Relaxed structures: P4/nmm LaOBr(001) on Fd-3m ZnCr2O4(100)

2 cells of LaOBr(001) on 1 of ZnCr2O4(100), with [1-10] along [011]; the film is strained by +0.7% and −0.5% in the plane and +0.2% along its normal. The learned potential PET-MAD placed the film on the substrate, for up to three pairs of terminations. DFT then relaxed up to 6 Å on each side of the interface, with the rest of the substrate held and the rest of the film rigid, and the same atoms of each slab alone.

The interface (12 Br, 18 Cr, 12 La, 48 O and 9 Zn atoms), relaxed in r2SCAN+rVV10:
99
Lattice="5.8641 0 0 -0.0701 5.8637 0 0 0 53.76" pbc="T T F"
O 0.386 0.128 6.607
O 2.293 2.94 7.003
Cr 1.266 1.533 7.077
Zn -0.014 4.917 8.083
Cr 2.898 3.001 8.812
O 4.161 1.53 8.937
O 1.526 1.418 9.015
O 4.214 4.498 9.04
O 1.581 4.51 9.167
Cr 2.959 0.134 9.253
Zn 5.731 1.479 10.094
O 2.897 3.095 10.977
Cr 1.427 4.387 11.134
Cr 4.345 4.372 11.134
O 2.903 5.741 11.132
O 5.818 3.069 11.226
O 5.789 5.723 11.224
Zn 2.915 1.546 12.175
O 1.291 4.415 13.117
O 4.468 4.38 13.117
Cr 0 0 13.216
Cr -0.035 2.932 13.216
O 4.503 1.449 13.316
O 1.326 1.483 13.316
Zn 2.88 4.398 14.259
O 5.845 0.122 15.203
O -0.016 2.809 15.203
Cr 1.448 1.466 15.302
Cr 4.381 1.466 15.302
O 2.913 0.122 15.401
O 2.916 2.809 15.401
Zn -0.052 4.398 16.345
O 1.571 1.449 17.288
O 4.258 1.483 17.288
Cr 2.932 0 17.388
Cr 2.897 2.932 17.388
O 1.536 4.38 17.487
O 4.223 4.415 17.487
Zn -0.018 1.466 18.43
O 2.878 3.054 19.374
O 2.881 5.741 19.374
Cr 1.413 4.398 19.473
Cr 4.346 4.398 19.473
O 5.81 3.054 19.573
O -0.051 5.741 19.573
Zn 2.898 1.469 20.538
O 1.268 4.403 21.44
O 4.487 4.373 21.445
Cr -0.034 2.908 21.569
Cr -0.065 5.857 21.568
O 4.499 1.424 21.7
O 1.315 1.457 21.686
Zn 2.872 4.508 22.502
O 5.826 2.802 23.537
O 5.843 0.111 23.585
O 2.954 2.805 23.565
O 2.909 0.132 23.712
Cr 4.348 1.416 23.656
Cr 1.484 1.456 23.717
Zn 5.413 4.376 24.591
Cr 2.483 3.53 25.253
O 1.6 2.006 25.617
O 4.023 4.243 25.836
Br 4.469 1.387 26.527
Br 1.148 4.789 26.838
La 1.324 1.705 28.207
La 4.206 4.604 28.265
O 2.797 0.223 29.43
O 5.745 0.221 29.45
O 2.76 3.136 29.415
O 5.702 3.134 29.431
La 4.256 1.669 30.633
La 1.279 4.618 30.636
Br 1.32 1.675 32.124
Br 4.217 4.607 32.124
Br 4.251 1.674 34.157
Br 1.284 4.606 34.157
La 1.319 1.675 35.652
La 4.215 4.607 35.652
O 2.803 0.21 36.847
O 5.732 0.209 36.847
O 2.765 3.141 36.847
O 5.7 3.142 36.847
La 4.252 1.677 38.041
La 1.285 4.609 38.041
Br 1.32 1.675 39.537
Br 4.217 4.607 39.537
Br 4.251 1.674 41.57
Br 1.284 4.606 41.57
La 1.32 1.677 43.059
La 4.217 4.609 43.059
O 2.807 0.209 44.26
O 5.739 0.211 44.259
O 2.772 3.143 44.259
O 5.705 3.141 44.26
La 4.255 1.679 45.453
La 1.288 4.611 45.453
Br 1.321 1.673 47.042
Br 4.218 4.605 47.042

The strained slab of P4/nmm LaOBr(001) alone (12 Br, 12 La and 12 O atoms), relaxed in r2SCAN+rVV10:
36
Lattice="5.8641 0 0 -0.0701 5.8637 0 0 0 33.6" pbc="T T F"
Br 4.255 1.65 6.615
Br 1.288 4.582 6.615
La 1.322 1.652 8.2
La 4.22 4.585 8.2
O 2.806 0.185 9.389
O 5.738 0.185 9.392
O 2.771 3.117 9.393
O 5.703 3.117 9.389
La 4.254 1.652 10.584
La 1.287 4.583 10.584
Br 1.322 1.651 12.079
Br 4.219 4.582 12.079
Br 4.253 1.649 14.112
Br 1.286 4.581 14.112
La 1.321 1.65 15.607
La 4.218 4.582 15.607
O 2.806 0.185 16.802
O 5.735 0.184 16.802
O 2.768 3.116 16.802
O 5.703 3.117 16.802
La 4.254 1.653 17.996
La 1.287 4.584 17.996
Br 1.322 1.651 19.492
Br 4.219 4.582 19.492
Br 4.253 1.649 21.525
Br 1.286 4.581 21.525
La 1.322 1.652 23.014
La 4.219 4.584 23.014
O 2.81 0.184 24.215
O 5.741 0.186 24.214
O 2.774 3.118 24.214
O 5.707 3.116 24.215
La 4.258 1.654 25.408
La 1.291 4.586 25.408
Br 1.324 1.649 26.997
Br 4.221 4.58 26.997

The interface (12 Br, 18 Cr, 12 La, 48 O and 9 Zn atoms), relaxed in r2SCAN+rVV10:
99
Lattice="5.8641 0 0 -0.0701 5.8637 0 0 0 53.76" pbc="T T F"
O 5.64 0.025 6.68
O 0.963 3.127 6.776
Cr 0.5 1.507 7.084
Zn 0.007 4.417 7.775
O 1.57 1.398 8.838
O 4.154 1.536 8.857
Cr 2.834 2.919 9.009
O 4.186 4.396 8.996
Cr 2.992 0.053 9.08
O 1.605 4.446 9.098
Zn 5.77 1.459 10.012
O 2.878 3.068 10.978
Cr 4.354 4.374 11.046
O 2.906 5.735 11.013
O 5.822 3.061 11.148
Cr 1.419 4.415 11.068
O -0.068 5.73 11.152
Zn 2.916 1.482 12.126
O 1.291 4.415 13.046
O 4.468 4.38 13.046
Cr 0 0 13.145
Cr -0.035 2.932 13.145
O 4.503 1.449 13.245
O 1.326 1.483 13.245
Zn 2.88 4.398 14.188
O 5.845 0.122 15.131
O -0.016 2.809 15.131
Cr 1.448 1.466 15.231
Cr 4.381 1.466 15.231
O 2.913 0.122 15.33
O 2.916 2.809 15.33
Zn -0.052 4.398 16.274
O 1.571 1.449 17.217
O 4.258 1.483 17.217
Cr 2.932 0 17.317
Cr 2.897 2.932 17.317
O 1.536 4.38 17.416
O 4.223 4.415 17.416
Zn -0.018 1.466 18.359
O 2.878 3.054 19.303
O 2.881 5.741 19.303
Cr 1.413 4.398 19.402
Cr 4.346 4.398 19.402
O 5.81 3.054 19.502
O -0.051 5.741 19.502
Zn 2.898 1.468 20.473
O 1.27 4.404 21.367
O 4.486 4.373 21.372
Cr -0.034 2.909 21.499
Cr -0.065 5.857 21.499
O 4.501 1.425 21.627
O 1.313 1.458 21.612
Zn 2.873 4.505 22.44
O 5.843 0.111 23.511
O 2.955 2.805 23.498
O 5.826 2.804 23.464
O 2.91 0.139 23.634
Cr 4.349 1.417 23.583
Cr 1.482 1.457 23.647
Zn 5.424 4.377 24.525
Cr 2.494 3.511 25.2
O 1.587 1.992 25.546
O 4.03 4.254 25.765
Br 4.46 1.393 26.457
Br 1.152 4.786 26.768
La 1.321 1.704 28.136
La 4.206 4.605 28.194
O 2.759 3.137 29.343
O 2.795 0.224 29.359
O 5.744 0.222 29.378
O 5.701 3.134 29.36
La 4.255 1.671 30.562
La 1.278 4.619 30.564
Br 1.319 1.676 32.053
Br 4.216 4.608 32.053
Br 4.25 1.675 34.086
Br 1.283 4.607 34.086
La 1.317 1.676 35.581
La 4.214 4.607 35.581
O 2.802 0.211 36.776
O 5.731 0.21 36.776
O 2.764 3.142 36.776
O 5.699 3.143 36.776
La 4.25 1.678 37.97
La 1.283 4.61 37.97
Br 1.319 1.676 39.466
Br 4.216 4.608 39.466
Br 4.25 1.675 41.499
Br 1.283 4.607 41.499
La 1.319 1.678 42.988
La 4.216 4.609 42.988
O 2.806 0.21 44.189
O 5.738 0.212 44.188
O 2.771 3.144 44.188
O 5.703 3.142 44.189
La 4.254 1.68 45.382
La 1.287 4.612 45.382
Br 1.32 1.674 46.971
Br 4.217 4.606 46.971
